Relaxed structures from a DFT study of these cases, among others:
- the reaction AlH* + F* + H2(g) → AlH2* + HF(g) at a top Al atom (originally bonded to 3 O and 3 F) on fluorinated α-Al2O3(0001), with 15.3 F per nm²
- the reaction AlH2* + F* → Al vacancy + AlH2F(g) at a top Al atom (originally bonded to 3 O and 3 F) on fluorinated α-Al2O3(0001), with 15.3 F per nm²
- the reaction Al* + 3 F* → Al vacancy + AlF3(g) at a top Al atom (originally bonded to 3 O and 3 F) on fluorinated α-Al2O3(0001), with 15.3 F per nm²
- the reaction Al* + 3 F* + 2 H2(g) → Al vacancy + AlH2F(g) + 2 HF(g) at a top Al atom (originally bonded to 3 O and 3 F) on fluorinated α-Al2O3(0001), with 15.3 F per nm²
- gaseous AlH2F
- the reaction AlH* + F* + SiH4(g) → AlH2* + SiH3F(g) at a top Al atom (originally bonded to 3 O and 3 F) on fluorinated α-Al2O3(0001), with 15.3 F per nm²
- the reaction Al* + 3 F* + 2 SiH4(g) → Al vacancy + AlH2F(g) + 2 SiH3F(g) at a top Al atom (originally bonded to 3 O and 3 F) on fluorinated α-Al2O3(0001), with 15.3 F per nm²
- a top Al atom (originally bonded to 3 O and 3 F) carrying 1 H (the surface has 1 F fewer) on fluorinated α-Al2O3(0001), with 15.3 F per nm²

They can include metastable forms and reference structures, such as a clean host or a free molecule. Learned potentials proposed many of the starting structures, and made any amorphous part.

A slab (42 Al, 40 F, 2 H and 42 O atoms), relaxed in r2SCAN+rVV10 with the first 28 atoms held:
126
Lattice="12.5758 0 0 -6.2879 10.891 0 0 0 25" pbc="T T F"
F 10.91 0.639 6
F 1.387 1.123 6.001
F 3.873 1.349 6.001
F 6.419 2.195 6.001
F 9.472 2.679 6
F -0.618 2.905 6
F 1.928 3.751 6
F 4.981 4.235 6
F 7.466 4.461 6
F -2.563 5.307 6
F 0.489 5.791 6
F 2.975 6.017 6
F 5.521 6.863 6
F -4.002 7.347 6
F -1.516 7.573 6
F 1.03 8.419 6.001
F 4.082 8.903 6
F 6.568 9.129 6
F -3.462 9.975 6
F -0.409 10.459 6
F 2.077 10.684 6
Al 5.391 1.038 6.824
Al 0.899 2.593 6.824
Al 8.984 4.149 6.824
Al 4.492 5.705 6.824
Al 0.001 7.261 6.824
Al -4.491 8.817 6.824
Al 3.594 10.373 6.824
Al 2.695 0.519 7.153
Al 10.78 2.073 7.152
Al 6.289 3.631 7.154
Al 1.798 5.186 7.153
Al -2.694 6.742 7.153
Al 5.391 8.299 7.151
Al 0.897 9.855 7.152
O 4.279 0.077 8.067
O 6.776 0.556 8.066
O 9.598 0.924 8.061
O -0.212 1.631 8.064
O 2.287 2.113 8.067
O 5.112 2.481 8.068
O 7.873 3.189 8.068
O 10.372 3.666 8.068
O 0.622 4.036 8.066
O 3.382 4.746 8.067
O 5.881 5.225 8.068
O 8.709 5.591 8.068
O -1.11 6.299 8.069
O 1.388 6.778 8.068
O 4.215 7.148 8.067
O 6.977 7.853 8.063
O -3.101 8.336 8.067
O -0.277 8.703 8.067
O 2.48 9.409 8.065
O 4.98 9.89 8.058
O -4.765 10.261 8.062
Al 8.082 1.556 8.882
Al 3.593 3.115 8.883
Al -0.896 4.666 8.882
Al 7.19 6.225 8.883
Al 2.695 7.777 8.881
Al -1.795 9.337 8.883
Al -6.287 10.888 8.882
Al 5.386 1.041 9.429
Al 0.903 2.59 9.425
Al 8.984 4.145 9.43
Al 4.498 5.71 9.429
Al 0 7.26 9.429
Al -4.486 8.817 9.421
Al 3.58 10.368 9.41
O 8.356 0.113 10.239
O 11.172 0.469 10.213
O 1.096 0.966 10.248
O 3.864 1.668 10.246
O 6.698 2.042 10.243
O 9.205 2.513 10.248
O -0.614 3.217 10.245
O 2.208 3.598 10.242
O 4.708 4.075 10.243
O 7.464 4.785 10.244
O 0.215 5.627 10.247
O 2.98 6.342 10.25
O 5.799 6.719 10.247
O 8.301 7.187 10.243
O -1.52 7.891 10.247
O 1.307 8.262 10.245
O 3.805 8.748 10.237
O 6.571 9.455 10.217
O -3.188 9.819 10.245
O -0.689 10.299 10.245
O -2.284 5.14 10.253
Al 2.669 0.517 11.167
Al 10.803 2.04 11.155
Al 6.291 3.635 11.165
Al 1.803 5.19 11.165
Al -2.693 6.738 11.168
Al 5.403 8.342 11.152
Al 0.894 9.857 11.163
Al 8.093 1.558 11.476
Al 3.595 3.109 11.476
Al -0.893 4.653 11.48
Al 7.18 6.24 11.478
Al 2.703 7.79 11.477
Al -1.804 9.339 11.479
Al 6.226 10.886 11.494
H 5.272 9.738 12.239
F 7.059 0.407 12.311
F 9.61 1.224 12.311
H -0.536 1.406 12.255
F 2.557 1.962 12.314
F 5.111 2.801 12.312
F 7.605 3.026 12.312
F -1.873 3.463 12.332
F 0.626 4.355 12.315
F 3.114 4.58 12.312
F 6.158 5.078 12.313
F 8.693 5.917 12.315
F -1.389 6.118 12.32
F 1.682 6.629 12.316
F 4.224 7.534 12.327
F 6.703 7.723 12.309
F -2.821 8.176 12.316
F -0.286 9.03 12.314
F 2.207 9.257 12.311
F -4.809 10.588 12.317
F -2.304 10.801 12.316

A molecule (1 Al, 1 F and 2 H atoms), relaxed in r2SCAN+rVV10:
4
pbc="F F F"
Al 0.029 -0.009 -0.046
H 1.588 0.17 0.051
H -0.776 -0.43 -1.329
F -0.841 0.269 1.324

A molecule (2 Al, 2 F and 4 H atoms), relaxed in r2SCAN+rVV10:
8
pbc="F F F"
Al -0.516 0.894 -0.931
H -1.365 0.267 -2.092
H -0.183 2.409 -0.698
F -0.974 0.115 0.651
Al 0.516 -0.893 0.931
H 0.181 -2.407 0.694
H 1.366 -0.271 2.094
F 0.975 -0.113 -0.649
